Relaxed structures from a DFT study of interstitial H in amorphous Ga-Zn oxide (Ga:Zn = 2:1)

They can include metastable forms and reference structures, such as a clean host or a free molecule. Learned potentials proposed many of the starting structures, and made any amorphous part.

A periodic cell (Ga48HO96Zn24, charge +1), relaxed in r2SCAN:
169
Lattice="12.7882 0 0 0 12.7882 0 0 0 12.7882" pbc="T T T"
O 8.938 6.186 0.105
O 5.839 5.375 0.235
Ga 2.344 7.778 0.221
O 12.216 1.738 0.317
Zn 5.109 8.969 0.348
Ga 5.546 3.537 0.366
O 11.017 11.999 0.424
O 0.927 6.661 0.647
Zn 7.125 6.814 0.647
O 3.639 0.449 0.679
O 6.895 2.412 0.833
Ga 12.638 0.013 0.894
O 4.024 7.535 1.131
Ga 12.385 3.385 1.194
O 10.961 9.119 1.177
O 1.566 9.186 1.23
O 7.815 12.742 1.249
Ga 4.344 11.646 1.286
Zn 2.6 4.362 1.424
O 5.771 10.497 1.413
Ga 7.513 10.943 1.508
Zn 9.792 0.109 1.607
Zn 12.6 8.163 1.572
O 4.271 3.279 1.713
Ga 9.693 5.734 1.686
O 10.884 4.212 1.899
Ga 3.975 1.542 2.141
O 1.09 3.406 2.189
O 7.613 7.757 2.323
Ga 7.196 1.385 2.428
Zn 9.42 8.796 2.436
O 9.165 1.703 2.481
O 5.463 0.503 2.595
O 8.4 4.751 2.568
O 0.387 12.664 2.636
O 2.65 5.698 2.84
Ga 4.068 6.837 2.844
O 10.269 7.037 2.797
O 3.308 11.313 2.758
Ga 9.544 3.363 2.909
Zn 2.466 9.507 2.904
O 8.374 10.358 3.032
O 5.586 5.956 3.317
O 10.375 12.174 3.359
O 2.783 1.259 3.507
Zn 6.68 4.419 3.527
O 0.191 7.494 3.468
O 3.824 8.448 3.723
Ga 1.948 12.193 3.658
O 7.036 2.619 3.9
Ga 6.907 7.174 3.875
Ga 11.919 -0.001 4.039
Ga 1.324 6.142 4.015
O 1.212 10.437 4.016
Zn 0.989 3.018 4.104
O 7.575 0.127 4.329
Ga 11.324 7.329 4.257
Ga 8.911 11.597 4.324
Zn 5.592 12.471 4.329
O 12.171 1.803 4.386
O 10.9 9.118 4.608
O 0.261 4.782 4.699
O 9.635 3.436 4.828
Ga 12.579 9.974 5.001
O 7.584 5.784 5.055
Ga 8.098 1.734 5.192
Ga 4.644 9.09 5.219
O 5.301 10.828 5.251
Ga 3.132 1.424 5.363
O 6.093 7.931 5.358
O 1.877 0.04 5.49
Ga 9.231 5.162 5.524
O 10.837 6.079 5.524
O 2.397 6.547 5.452
O 12.169 11.746 5.569
O 4.879 1.008 5.716
Ga 10.969 2.267 5.666
O 2.401 3.054 5.731
O 9.681 1.011 5.986
Zn 3.02 4.888 6.142
O 9.179 11.128 6.068
O 0.129 8.751 6.332
Ga 12.326 5.005 6.409
Zn 10.035 9.421 6.356
Zn 6.162 6.252 6.5
O 3.51 9.087 6.721
O 7.389 2.419 6.807
Zn 1.936 7.786 6.783
O 11.69 3.31 6.943
Ga 5.514 11.176 7.043
Ga 0.695 12.635 6.96
O 4.741 5.05 7.055
Ga 5.912 1.356 7.215
Ga 10.215 12.283 7.243
O 9.193 7.969 7.34
O 1.22 4.866 7.42
O 9.042 4.985 7.357
O 11.841 0.661 7.508
O 6.636 12.482 7.636
O 3.858 11.684 7.75
O 6.112 9.605 7.757
Zn 1.923 3.026 7.908
O 10.947 10.546 7.893
O 1.019 11.082 7.941
O 1.899 1.101 8.015
Ga 12.605 9.503 8.01
Ga 8.399 3.411 8.089
O 11.705 5.888 8.053
Ga 7.615 8.612 8.101
Ga 2.693 10.22 8.061
Ga 9.97 6.477 8.241
O 6.58 7.078 8.295
Zn 4.79 8.271 8.339
O 1.454 8.662 8.545
O 4.81 1.71 8.625
Ga 11.671 2.218 8.592
Ga 3.465 0.423 8.747
O 3.385 6.969 8.664
Ga 4.176 5.309 8.803
O 9.807 2.492 8.891
Ga 0.375 5.23 9.026
O 9.358 12.437 8.962
O 11.444 8.457 9.164
O 3.021 3.946 9.319
O 7.191 3.777 9.358
O 8.305 9.823 9.388
Zn 7.375 11.871 9.369
O 0.007 3.449 9.516
O 3.673 9.581 9.603
Ga 10.18 9.807 9.551
Zn 7.111 5.698 9.676
O 9.034 6.308 9.845
Ga 9.23 1.146 10.023
Ga 2.399 7.904 10.019
Zn 6.035 2.397 10.07
O 11.892 1.221 10.314
O 5.253 5.534 10.284
O 1.073 6.257 10.34
O 3.536 12.431 10.414
O 7.382 0.935 10.452
Zn 12.353 8.417 10.842
Ga 4.452 10.834 10.755
O 6.299 10.844 10.752
O 11.239 10.56 10.953
Zn 12.005 12.275 11.006
Ga 3.194 3.445 11.089
Ga 0.096 2.523 11.246
O 9.476 8.766 11.325
Ga 7.629 9.534 11.349
O 1.902 2.174 11.383
Ga 9.726 6.946 11.437
O 1.32 8.841 11.374
O 3.471 7.492 11.521
O 4.879 2.812 11.556
O 11.522 6.877 11.707
O 9.521 1.389 11.83
Zn 2.579 0.459 11.888
Ga 4.499 6.011 11.909
Ga 0.242 5.855 11.963
O 6.568 8.211 12.101
H 10.403 1.551 12.197
O 12.612 4.108 12.259
O 3.057 4.821 12.331
O 0.893 12.138 12.272
Zn 7.602 1.092 12.396
Zn 1.739 10.412 12.463
O 3.776 10.507 12.502
Ga 10.357 10.214 12.637
O 8.48 10.494 12.777

A periodic cell (Ga48HO96Zn24, charge +1), relaxed in HSE06:
169
Lattice="12.7882 0 0 0 12.7882 0 0 0 12.7882" pbc="T T T"
O 8.94 6.18 0.106
O 5.824 5.37 0.232
Ga 2.343 7.771 0.221
O 12.222 1.728 0.32
Zn 5.113 8.964 0.346
Ga 5.536 3.534 0.364
O 11.025 11.993 0.457
O 0.924 6.661 0.635
Zn 7.126 6.808 0.633
O 3.662 0.442 0.671
O 6.888 2.418 0.832
Ga 12.64 0.009 0.905
O 4.013 7.553 1.146
Ga 12.377 3.37 1.192
O 10.955 9.112 1.165
O 1.564 9.178 1.225
O 7.817 12.741 1.248
Ga 4.334 11.63 1.272
Zn 2.601 4.352 1.441
O 5.772 10.505 1.401
Ga 7.511 10.948 1.505
Zn 9.789 0.098 1.629
Zn 12.6 8.166 1.571
O 4.264 3.261 1.703
Ga 9.692 5.723 1.683
O 10.873 4.198 1.886
Ga 3.988 1.526 2.138
O 1.073 3.411 2.195
O 7.602 7.748 2.323
Ga 7.197 1.391 2.422
Zn 9.403 8.783 2.405
O 9.154 1.706 2.473
O 5.478 0.512 2.603
O 8.402 4.747 2.568
O 0.386 12.674 2.646
O 3.297 11.315 2.74
O 2.643 5.707 2.846
Ga 4.061 6.841 2.848
O 10.258 7.028 2.795
Ga 9.537 3.359 2.907
Zn 2.463 9.512 2.901
O 8.383 10.365 3.021
O 5.574 5.954 3.323
O 10.376 12.19 3.384
O 2.801 1.24 3.502
Zn 6.689 4.42 3.538
O 0.177 7.485 3.465
O 3.81 8.444 3.736
Ga 1.948 12.194 3.655
O 7.05 2.614 3.905
Ga 6.896 7.167 3.87
Ga 1.316 6.148 4.018
O 1.205 10.445 4.007
Ga 11.925 0.002 4.051
Zn 0.965 3.033 4.112
Ga 11.311 7.328 4.25
O 7.58 0.114 4.343
Ga 8.914 11.589 4.328
Zn 5.6 12.48 4.338
O 12.165 1.802 4.4
O 10.92 9.109 4.635
O 0.252 4.796 4.708
O 9.646 3.446 4.817
O 7.585 5.786 5.049
Ga 12.586 9.98 5.007
Ga 8.092 1.717 5.195
Ga 4.648 9.092 5.216
O 6.087 7.929 5.345
O 5.295 10.828 5.253
Ga 3.126 1.428 5.352
O 1.871 0.049 5.484
Ga 9.23 5.16 5.512
O 10.828 6.082 5.52
O 2.374 6.55 5.46
O 12.183 11.749 5.571
O 4.867 1.013 5.719
Ga 10.959 2.275 5.665
O 2.403 3.058 5.719
O 9.677 1.023 5.99
Zn 3.017 4.894 6.132
O 9.195 11.13 6.068
Ga 12.315 5.004 6.413
O 0.156 8.79 6.351
Zn 10.049 9.424 6.377
Zn 6.165 6.258 6.499
O 3.526 9.095 6.727
O 7.383 2.404 6.806
Zn 1.938 7.815 6.776
O 11.676 3.312 6.943
Ga 5.513 11.167 7.043
Ga 0.698 12.645 6.961
O 4.73 5.069 7.057
Ga 5.903 1.348 7.213
Ga 10.213 12.286 7.249
O 9.029 4.972 7.341
O 1.202 4.864 7.425
O 9.199 7.968 7.359
O 11.841 0.665 7.51
O 6.621 12.478 7.635
O 6.133 9.606 7.75
O 3.865 11.681 7.755
Zn 1.924 3.031 7.909
O 10.948 10.557 7.904
O 1.034 11.103 7.95
O 1.909 1.104 8.008
Ga 12.624 9.541 8.021
Ga 8.391 3.4 8.079
O 11.687 5.888 8.052
Ga 7.626 8.613 8.116
Ga 2.701 10.225 8.065
Ga 9.945 6.449 8.229
O 6.588 7.083 8.294
Zn 4.804 8.279 8.334
O 4.81 1.701 8.623
Ga 11.66 2.22 8.592
O 1.475 8.69 8.557
Ga 3.465 0.42 8.744
O 3.395 6.982 8.678
Ga 4.167 5.317 8.802
O 9.799 2.498 8.89
O 9.343 12.459 8.948
Ga 0.355 5.227 9.024
O 11.48 8.496 9.168
O 7.189 3.774 9.344
O 3.021 3.953 9.32
O 8.319 9.815 9.4
Zn 7.38 11.877 9.366
O 12.786 3.45 9.513
O 3.691 9.589 9.608
Ga 10.195 9.806 9.571
Zn 7.109 5.691 9.671
O 9.036 6.297 9.844
Ga 9.221 1.155 10.018
Ga 2.445 7.944 10.022
Zn 6.033 2.396 10.067
O 11.893 1.231 10.312
O 5.248 5.532 10.277
O 1.031 6.267 10.337
O 3.54 12.431 10.409
O 7.385 0.946 10.459
O 6.308 10.843 10.748
Zn 12.419 8.282 10.788
Ga 4.466 10.845 10.756
O 11.177 10.619 10.959
Zn 12.009 12.29 11.021
Ga 3.191 3.442 11.084
Ga 0.101 2.519 11.238
O 9.48 8.753 11.323
O 1.904 2.169 11.369
Ga 9.725 6.938 11.436
O 1.337 8.829 11.375
Ga 7.641 9.533 11.351
O 4.876 2.823 11.55
O 3.477 7.478 11.532
O 11.513 6.827 11.702
O 9.531 1.389 11.819
Zn 2.583 0.457 11.889
Ga 4.491 5.99 11.898
Ga 0.244 5.827 11.971
O 6.576 8.217 12.1
H 10.409 1.552 12.186
O 12.619 4.087 12.263
O 3.05 4.81 12.329
O 0.895 12.137 12.285
Zn 7.622 1.105 12.403
Zn 1.733 10.403 12.461
O 3.777 10.508 12.492
Ga 10.361 10.22 12.636
O 8.484 10.479 12.785

A periodic cell (Ga48HO96Zn24, charge +1), relaxed in r2SCAN:
169
Lattice="12.7882 0 0 0 12.7882 0 0 0 12.7882" pbc="T T T"
O 8.554 10.632 0.033
O 12.441 1.588 0.175
Ga 5.682 3.499 0.246
O 8.883 6.387 0.177
Ga 2.393 7.684 0.16
O 5.972 5.343 0.274
Zn 5.129 9.098 0.53
O 7.072 2.354 0.633
O 1.01 6.476 0.581
Zn 7.087 6.921 0.574
O 11.154 11.965 0.566
O 3.682 0.697 0.776
Ga 0.046 12.733 0.924
O 4.132 7.437 1.076
Ga 11.874 3.186 1.15
Zn 1.997 4.704 1.23
O 11.209 9.201 1.179
O 1.685 9.039 1.265
O 8.017 0.082 1.42
Ga 4.362 11.847 1.35
Zn 9.983 0.361 1.541
Zn 12.726 8.058 1.541
O 5.838 10.713 1.516
Ga 7.615 11.067 1.532
Ga 9.612 5.957 1.775
O 10.396 2.173 1.938
O 0.745 3.478 1.932
O 4.946 3.292 1.964
O 10.861 4.64 1.978
Ga 6.976 1.371 2.237
Ga 3.944 1.78 2.268
O 7.114 7.811 2.447
O 8.265 4.858 2.505
H 7.537 8.677 2.599
O 5.37 0.555 2.678
Zn 10.063 9.296 2.703
O 0.423 12.589 2.736
Ga 9.47 3.467 2.847
O 2.612 5.682 2.776
Ga 4.074 6.767 2.823
O 3.292 11.443 2.801
Zn 6.45 4.265 2.889
Zn 2.606 9.522 2.865
O 9.925 7.295 2.989
O 8.414 10.284 3.035
O 0.137 7.346 3.406
O 10.266 12.315 3.363
O 7.693 2.515 3.505
O 5.485 5.815 3.469
O 2.718 1.941 3.603
O 3.979 8.453 3.607
Zn 0.897 2.99 3.77
Ga 1.87 12.035 3.812
Ga 11.867 0.02 4.043
Ga 1.375 6.105 4.06
Ga 6.786 6.979 4.062
Ga 11.292 7.308 4.221
O 1.378 10.264 4.151
Ga 8.867 11.602 4.342
O 7.482 0.036 4.441
O 12.265 1.772 4.429
Zn 5.514 12.413 4.379
O 11.001 9.171 4.554
O 0.426 4.68 4.744
O 9.763 3.536 4.756
Ga 8.148 1.636 5.146
Ga 12.685 9.926 5.105
O 7.676 5.847 5.194
Ga 4.596 8.991 5.241
O 5.257 10.747 5.25
Ga 3.103 1.636 5.42
O 2.58 6.607 5.356
O 1.957 0.135 5.453
Ga 9.308 5.176 5.532
O 10.931 6.089 5.531
O 6.034 7.864 5.49
O 12.267 11.722 5.501
O 4.863 1.091 5.609
Ga 11.036 2.362 5.613
O 9.761 1.047 5.882
O 9.268 11.108 6.034
Zn 3.08 4.959 6.226
O 2.572 3.111 6.317
Ga 12.389 5.076 6.411
O 0.066 8.645 6.399
Zn 10.118 9.408 6.391
Zn 6.301 6.196 6.65
O 7.375 2.427 6.668
O 3.523 8.996 6.762
O 11.754 3.375 6.919
Zn 1.929 7.517 6.956
Ga 5.545 11.135 7.022
Ga 0.756 12.664 6.97
Ga 5.882 1.367 7.129
O 4.822 5.091 7.162
Ga 10.292 12.308 7.183
O 11.883 0.69 7.413
O 9.029 4.997 7.356
O 1.221 5.492 7.367
O 9.248 7.978 7.378
O 6.624 12.501 7.543
O 6.195 9.631 7.813
O 1.075 11.019 7.78
O 3.903 11.638 7.752
O 11.015 10.577 7.857
Ga 8.381 3.397 8.004
Ga 12.654 9.51 8.045
Ga 2.73 10.182 8.017
O 1.909 0.957 8.115
Zn 2.01 2.912 8.19
O 11.612 5.842 8.151
Ga 7.7 8.642 8.182
Ga 9.917 6.442 8.289
Zn 4.88 8.265 8.292
O 6.663 7.113 8.407
Ga 11.734 2.251 8.544
O 4.784 1.714 8.55
O 1.496 8.664 8.608
O 3.462 7.007 8.716
Ga 3.516 0.356 8.773
O 9.818 2.506 8.77
O 9.33 12.462 8.796
Ga 4.266 5.352 8.891
Ga 0.385 5.285 9.004
O 0.285 3.436 9.3
O 7.169 3.781 9.269
O 11.506 8.598 9.277
Zn 7.388 11.883 9.281
O 3.048 4.063 9.405
O 8.39 9.869 9.43
O 3.723 9.634 9.647
Ga 10.271 10.001 9.575
Zn 7.161 5.676 9.746
Ga 9.188 1.163 9.877
O 9.042 6.342 9.932
Zn 6.018 2.381 9.978
Ga 2.583 8.057 10.042
O 11.97 1.314 10.182
O 7.335 0.954 10.293
O 5.327 5.53 10.393
O 0.887 6.256 10.438
O 3.675 12.487 10.482
Zn 12.557 8.13 10.745
Ga 4.532 10.875 10.817
O 6.372 10.909 10.761
O 11.066 10.886 10.976
Ga 3.24 3.477 11.133
O 1.969 2.2 11.327
Ga 0.142 2.448 11.26
O 1.421 8.777 11.442
O 9.503 8.852 11.433
Ga 7.696 9.648 11.4
Zn 11.244 12.769 11.39
O 4.922 2.791 11.522
Ga 9.727 7.047 11.496
O 3.537 7.424 11.505
O 9.63 1.036 11.64
Zn 2.635 0.504 11.935
O 11.492 6.957 11.921
Ga 0.027 5.705 12
Ga 4.575 6.011 12.033
Zn 7.833 1.047 12.243
O 12.282 3.988 12.159
O 6.571 8.401 12.211
O 3.202 4.749 12.477
Zn 1.821 10.34 12.518
O 1.223 12.081 12.51
Ga 10.438 10.232 12.624
O 3.883 10.584 12.597

A periodic cell (Ga48HO96Zn24, charge +1), relaxed in HSE06:
169
Lattice="12.7882 0 0 0 12.7882 0 0 0 12.7882" pbc="T T T"
O 8.551 10.632 0.041
O 12.442 1.579 0.172
Ga 5.681 3.502 0.246
O 8.876 6.386 0.178
Ga 2.388 7.675 0.155
O 5.959 5.345 0.264
Zn 5.13 9.104 0.522
O 7.069 2.358 0.628
O 1.004 6.472 0.567
Zn 7.08 6.924 0.57
O 11.156 11.969 0.574
O 3.697 0.696 0.783
Ga 0.046 12.73 0.929
Ga 11.868 3.178 1.141
O 4.12 7.455 1.082
Zn 1.987 4.717 1.237
O 11.204 9.209 1.18
O 1.686 9.032 1.257
O 8.014 0.086 1.422
Ga 4.359 11.845 1.353
Zn 12.729 8.067 1.546
O 5.838 10.724 1.512
Ga 7.613 11.074 1.535
Zn 9.981 0.354 1.561
Ga 9.602 5.945 1.77
O 10.399 2.171 1.937
O 0.733 3.479 1.922
O 4.965 3.278 1.965
O 10.846 4.63 1.956
Ga 6.973 1.379 2.226
Ga 3.956 1.773 2.275
O 8.263 4.844 2.503
O 7.126 7.816 2.457
H 7.535 8.684 2.609
O 5.379 0.558 2.684
Zn 10.059 9.281 2.708
O 0.42 12.595 2.74
Ga 9.472 3.461 2.842
O 2.609 5.696 2.78
Ga 4.071 6.777 2.818
O 3.28 11.447 2.796
Zn 6.448 4.267 2.9
Zn 2.602 9.524 2.861
O 9.939 7.28 2.976
O 8.418 10.291 3.031
O 0.134 7.339 3.408
O 10.269 12.319 3.379
O 7.705 2.496 3.505
O 5.484 5.827 3.457
O 2.73 1.96 3.601
O 3.965 8.45 3.62
Zn 0.885 2.992 3.759
Ga 1.859 12.025 3.813
Ga 11.871 0.022 4.05
Ga 1.375 6.109 4.066
Ga 6.779 6.984 4.062
O 1.363 10.26 4.137
Ga 11.291 7.297 4.217
Ga 8.873 11.598 4.347
O 12.257 1.772 4.43
Zn 5.525 12.416 4.389
O 7.488 0.021 4.462
O 11.006 9.154 4.56
O 9.767 3.547 4.743
O 0.43 4.685 4.745
Ga 8.147 1.622 5.146
Ga 12.683 9.924 5.106
O 7.682 5.859 5.186
Ga 4.597 8.993 5.242
O 5.252 10.745 5.257
O 1.954 0.14 5.442
Ga 3.1 1.638 5.413
O 2.565 6.604 5.368
Ga 9.306 5.176 5.524
O 10.93 6.083 5.525
O 6.027 7.862 5.484
O 12.281 11.719 5.495
O 4.855 1.089 5.613
Ga 11.027 2.37 5.602
O 9.762 1.057 5.882
O 9.292 11.11 6.032
Zn 3.088 4.956 6.219
O 2.583 3.109 6.314
Ga 12.384 5.069 6.407
O 0.067 8.668 6.415
Zn 10.132 9.407 6.405
Zn 6.304 6.202 6.648
O 7.373 2.413 6.664
O 3.537 9 6.769
O 11.747 3.372 6.91
Zn 1.926 7.513 6.974
Ga 5.545 11.125 7.025
Ga 0.763 12.666 6.969
Ga 5.879 1.357 7.125
O 4.817 5.106 7.166
Ga 10.294 12.31 7.189
O 9.016 4.989 7.344
O 11.887 0.683 7.413
O 1.198 5.495 7.372
O 9.252 7.978 7.394
O 6.614 12.495 7.541
O 6.212 9.63 7.809
O 1.087 11.029 7.784
O 3.909 11.632 7.759
O 11.017 10.586 7.866
Ga 8.377 3.388 7.994
Ga 2.737 10.181 8.016
O 1.921 0.954 8.106
Ga 12.667 9.533 8.055
Zn 2.01 2.912 8.184
O 11.59 5.833 8.15
Ga 7.708 8.641 8.196
Ga 9.898 6.426 8.287
Zn 4.89 8.268 8.288
O 6.669 7.116 8.405
O 4.791 1.699 8.548
Ga 11.73 2.244 8.537
O 1.512 8.681 8.615
O 3.464 7.015 8.725
Ga 3.519 0.351 8.771
O 9.814 2.503 8.759
O 9.327 12.472 8.793
Ga 4.254 5.356 8.89
Ga 0.356 5.272 8.999
O 0.28 3.427 9.284
O 7.174 3.776 9.259
O 11.535 8.635 9.291
Zn 7.391 11.894 9.28
O 3.056 4.056 9.406
O 8.402 9.858 9.444
Ga 10.28 10.009 9.581
Zn 7.16 5.668 9.739
O 3.739 9.644 9.65
Ga 9.188 1.171 9.871
O 9.041 6.341 9.935
Zn 6.016 2.382 9.975
Ga 2.612 8.084 10.045
O 11.966 1.317 10.178
O 7.342 0.962 10.292
O 5.322 5.53 10.381
O 0.852 6.229 10.438
O 3.676 12.489 10.479
Zn 12.576 8.09 10.736
Ga 4.543 10.888 10.818
O 6.379 10.911 10.756
O 11.039 10.901 10.988
Ga 3.235 3.472 11.133
O 1.965 2.199 11.327
Ga 0.139 2.438 11.259
O 1.435 8.768 11.438
O 9.499 8.851 11.449
Ga 7.702 9.655 11.406
Zn 11.235 12.781 11.403
O 4.922 2.805 11.521
Ga 9.72 7.049 11.501
O 3.536 7.409 11.508
O 9.631 1.059 11.629
Zn 2.637 0.504 11.942
O 11.482 6.948 11.917
Ga 0.006 5.692 12.003
Ga 4.566 5.992 12.015
Zn 7.843 1.061 12.24
O 12.277 3.974 12.155
O 6.577 8.411 12.212
O 3.199 4.74 12.476
Zn 1.828 10.335 12.515
O 1.233 12.078 12.531
Ga 10.432 10.235 12.63
O 3.891 10.592 12.591

A periodic cell (Ga48HO96Zn24, charge +1), relaxed in r2SCAN:
169
Lattice="12.7882 0 0 0 12.7882 0 0 0 12.7882" pbc="T T T"
O 12.472 1.531 0.142
O 8.864 6.279 0.109
Ga 2.333 7.677 0.138
O 8.482 10.595 0.061
Ga 5.64 3.451 0.166
O 5.989 5.32 0.343
Zn 5.117 9.114 0.506
O 7.051 2.352 0.612
O 0.992 6.446 0.591
Zn 7.132 7.025 0.578
O 11.115 11.941 0.655
O 3.695 0.704 0.775
Ga 0.023 12.681 0.935
O 4.098 7.461 1.047
Ga 11.943 3.115 1.051
Zn 2.039 4.725 1.231
O 1.583 9.034 1.232
O 10.947 9.028 1.235
Ga 4.306 11.828 1.338
O 7.975 0.073 1.4
Zn 9.945 0.418 1.544
O 5.784 10.717 1.516
Zn 12.608 8.124 1.578
Ga 7.574 11.038 1.59
O 11.127 4.892 1.66
Ga 9.525 5.915 1.748
O 10.402 2.313 1.844
O 4.925 3.31 1.901
O 0.725 3.54 1.933
Ga 6.94 1.386 2.205
Ga 3.944 1.796 2.267
H 11.771 5.218 2.306
O 7.591 7.772 2.322
Zn 6.364 4.616 2.432
O 8.305 4.668 2.364
Zn 9.496 8.838 2.609
O 5.36 0.584 2.711
O 2.648 5.687 2.796
Ga 4.06 6.844 2.818
Zn 2.486 9.524 2.846
O 3.204 11.436 2.764
O 0.395 12.613 2.75
Ga 9.301 3.253 2.946
O 10.015 6.981 3.131
O 8.413 10.375 3.077
O 5.553 6.006 3.396
O 0.177 7.353 3.413
O 10.172 12.598 3.435
O 2.72 1.997 3.595
O 7.83 2.27 3.562
O 3.894 8.509 3.596
Zn 0.928 3.029 3.777
Ga 1.822 12.017 3.832
Ga 6.937 7.172 3.904
Ga 11.84 0.125 4.04
Ga 1.421 6.131 4.088
O 1.313 10.254 4.19
Ga 11.361 7.419 4.307
O 10.905 9.23 4.348
O 12.262 1.864 4.412
Ga 8.948 11.557 4.38
Zn 5.525 12.414 4.381
O 9.892 3.694 4.669
O 0.42 4.724 4.73
O 7.462 12.652 4.652
Ga 12.51 10.028 5.006
O 7.746 5.988 5.091
Ga 4.606 9.016 5.203
Ga 8.123 1.455 5.253
O 5.164 10.786 5.258
O 1.96 0.15 5.442
Ga 3.114 1.633 5.399
O 2.649 6.575 5.382
O 6.091 7.952 5.367
Ga 9.361 5.308 5.458
O 12.255 11.818 5.472
O 4.865 1.101 5.608
Ga 11.022 2.456 5.59
O 11.003 6.189 5.624
O 9.786 1.14 5.972
O 9.447 11.102 6.065
Zn 3.208 4.907 6.169
O 2.6 3.116 6.292
Ga 12.409 5.108 6.433
O 12.365 8.825 6.393
Zn 6.353 6.287 6.524
Zn 10.295 9.383 6.457
O 7.363 2.42 6.672
O 3.582 8.962 6.764
O 11.78 3.401 6.921
Ga 5.555 11.161 7.01
Ga 0.766 12.681 6.968
Ga 5.859 1.388 7.138
O 4.895 5.161 7.144
Zn 2.192 7.338 7.108
O 9.037 5.022 7.28
Ga 10.336 12.329 7.261
O 11.913 0.705 7.436
O 1.243 5.465 7.398
O 9.281 8.003 7.394
O 6.604 12.53 7.572
O 1.101 11.014 7.737
O 6.232 9.667 7.79
O 3.908 11.637 7.758
Ga 8.39 3.432 7.957
Ga 2.746 10.169 7.96
O 1.918 0.973 8.101
Ga 12.644 9.56 8.071
O 11.054 10.695 8.05
Zn 2.031 2.932 8.162
O 11.622 5.819 8.201
Ga 7.737 8.681 8.167
Ga 9.931 6.441 8.259
Zn 4.936 8.292 8.3
O 6.677 7.148 8.355
O 4.754 1.735 8.549
Ga 11.72 2.262 8.529
O 1.492 8.624 8.51
O 3.497 7.008 8.719
Ga 3.509 0.355 8.772
O 9.821 2.587 8.805
O 9.297 12.562 8.81
Ga 4.341 5.359 8.89
Ga 0.389 5.259 9.031
O 7.153 3.816 9.208
O 0.309 3.401 9.297
O 11.511 8.599 9.292
Zn 7.407 11.915 9.288
O 3.08 4.094 9.374
O 8.39 9.91 9.441
O 3.712 9.625 9.623
Zn 7.177 5.708 9.708
Ga 10.275 9.981 9.66
Ga 9.193 1.24 9.915
Zn 6.04 2.398 9.93
O 9.046 6.33 9.896
Ga 2.577 8.072 10.023
O 11.922 1.292 10.172
O 7.336 0.987 10.32
O 5.362 5.564 10.425
O 0.892 6.222 10.465
O 3.644 12.482 10.478
Zn 12.549 8.072 10.734
Ga 4.515 10.879 10.798
O 6.35 10.928 10.752
Ga 3.233 3.497 11.098
O 11.036 10.854 11.091
Ga 0.162 2.413 11.183
O 1.985 2.198 11.302
O 4.904 2.768 11.449
O 1.405 8.781 11.395
O 9.448 8.822 11.428
Ga 7.66 9.648 11.386
Zn 11.204 12.745 11.409
Ga 9.714 7.022 11.472
O 3.485 7.387 11.491
O 9.622 1.046 11.685
Zn 2.628 0.506 11.944
O 11.476 6.929 11.898
Ga 12.786 5.674 12.022
O 12.302 3.933 12.1
Ga 4.597 6.045 12.072
O 6.5 8.381 12.135
Zn 7.802 0.972 12.256
O 3.253 4.727 12.484
Zn 1.802 10.331 12.474
O 1.222 12.071 12.523
O 3.849 10.576 12.574
Ga 10.362 10.199 12.719
